Relaxed structures from a DFT study of the gas-phase abstraction WCl5 + SiH3 → WCl4 + SiH3Cl

They can include metastable forms and fragments. Learned potentials proposed many of the starting structures.

The products' complex (5 Cl, 3 H, 1 Si and 1 W atoms, triplet), relaxed in ωB97X-D3(BJ):
10
pbc="F F F"
W -0.567 0.35 1.559
Cl 1.619 0.758 1.108
Cl -0.753 1.876 3.233
Cl -1.157 -1.461 2.772
Cl -2.102 1.283 0.189
Cl -0.343 -1.472 -0.353
Si 0.683 -0.467 -1.889
H 2.121 -0.718 -1.69
H 0.185 -1.103 -3.126
H 0.313 0.955 -1.804
